Relaxed structures: Fm-3m Au(110) on R-3m KSmS2(0001)

5 cells of Au(110) on 4 of KSmS2(0001), with [001] along [1-210]; the film is strained by +0.1% and −2.0% in the plane and +1.5% along its normal. The learned potential PET-MAD placed the film on the substrate, for up to three pairs of terminations. DFT then relaxed up to 6 Å on each side of the interface, with the rest of the substrate held and the rest of the film rigid, and the same atoms of each slab alone.

The interface (Au40K12S24Sm12), relaxed in r2SCAN+rVV10:
88
Lattice="4.1143 0 0 0 14.2524 0 0 0 48" pbc="T T F"
K 2.057 3.595 7.189
K 2.057 10.722 7.189
S 4.114 2.396 8.999
S 2.056 5.921 9.046
S 4.114 9.523 8.999
S 2.056 13.048 9.046
Sm 2.056 1.159 10.437
Sm 2.056 8.286 10.437
Sm 4.11 4.771 10.503
Sm 4.11 11.898 10.503
S 4.113 0.022 11.923
S 2.056 3.542 11.924
S 4.113 7.148 11.923
S 2.056 10.668 11.924
K 0 2.375 14.041
K 2.057 5.939 14.041
K 0 9.502 14.041
K 2.057 13.065 14.041
S 2.057 1.188 16.166
S 0 4.751 16.166
S 2.057 8.314 16.166
S 0 11.877 16.166
Sm 0 0 17.685
Sm 2.057 3.563 17.685
Sm 0 7.126 17.685
Sm 2.057 10.689 17.685
S 0 2.375 19.203
S 2.057 5.939 19.203
S 0 9.502 19.203
S 2.057 13.065 19.203
K 2.057 1.188 21.328
K 0 4.751 21.328
K 2.057 8.314 21.328
K 0 11.877 21.328
S 2.054 3.571 23.414
S 4.111 7.113 23.404
S 2.054 10.714 23.42
S 4.11 14.23 23.436
Sm 4.11 2.356 24.93
Sm 4.11 9.485 24.915
Sm 2.053 5.96 24.954
Sm 2.052 13.089 25.001
S 2.053 1.214 26.423
S 4.109 4.754 26.421
S 2.053 8.317 26.39
S 4.108 11.852 26.451
K 2.048 3.604 28.32
K 2.046 10.605 28.323
Au 4.095 5.644 30.636
Au 4.095 8.503 30.642
Au 4.095 14.203 30.624
Au 4.096 2.781 30.763
Au 4.096 11.369 30.758
Au 2.037 7.073 31.939
Au 2.037 1.355 31.99
Au 2.037 4.239 31.991
Au 2.037 9.909 31.989
Au 2.037 12.793 31.989
Au 4.092 5.653 33.537
Au 4.092 8.488 33.54
Au 4.093 14.196 33.54
Au 4.092 2.797 33.597
Au 4.091 11.342 33.593
Au 2.034 1.363 34.983
Au 2.034 4.23 34.982
Au 2.034 7.069 34.969
Au 2.034 9.909 34.981
Au 2.034 12.774 34.983
Au 4.091 2.793 36.488
Au 4.091 5.643 36.488
Au 4.091 8.494 36.488
Au 4.091 11.344 36.488
Au 4.091 14.195 36.488
Au 2.033 1.37 37.927
Au 2.033 4.22 37.927
Au 2.033 7.071 37.927
Au 2.033 9.921 37.927
Au 2.033 12.772 37.927
Au 4.092 2.792 39.516
Au 4.092 5.643 39.516
Au 4.092 8.493 39.516
Au 4.092 11.344 39.516
Au 4.092 14.194 39.516
Au 2.038 1.366 40.81
Au 2.038 4.217 40.81
Au 2.038 7.067 40.81
Au 2.038 9.918 40.81
Au 2.038 12.768 40.81

The strained slab of Fm-3m Au(110) alone (Au40), relaxed in r2SCAN+rVV10:
40
Lattice="4.1143 0 0 0 14.2524 0 0 0 24" pbc="T T F"
Au 4.08 2.79 6.951
Au 4.08 5.64 6.951
Au 4.08 8.491 6.951
Au 4.08 11.341 6.951
Au 4.08 14.192 6.951
Au 2.022 1.364 8.249
Au 2.022 4.215 8.249
Au 2.022 7.065 8.249
Au 2.022 9.916 8.249
Au 2.022 12.766 8.249
Au 4.078 2.789 9.821
Au 4.078 5.64 9.821
Au 4.078 8.49 9.821
Au 4.078 11.341 9.821
Au 4.078 14.191 9.821
Au 2.021 1.364 11.24
Au 2.021 4.215 11.24
Au 2.021 7.065 11.24
Au 2.021 9.915 11.24
Au 2.021 12.766 11.24
Au 4.077 2.789 12.753
Au 4.077 5.64 12.753
Au 4.077 8.49 12.753
Au 4.077 11.341 12.753
Au 4.077 14.191 12.753
Au 2.019 1.366 14.192
Au 2.019 4.217 14.192
Au 2.019 7.067 14.192
Au 2.019 9.918 14.192
Au 2.019 12.768 14.192
Au 4.079 2.789 15.78
Au 4.079 5.639 15.78
Au 4.079 8.49 15.78
Au 4.079 11.34 15.78
Au 4.079 14.191 15.78
Au 2.024 1.363 17.075
Au 2.024 4.213 17.075
Au 2.024 7.064 17.075
Au 2.024 9.914 17.075
Au 2.024 12.765 17.075
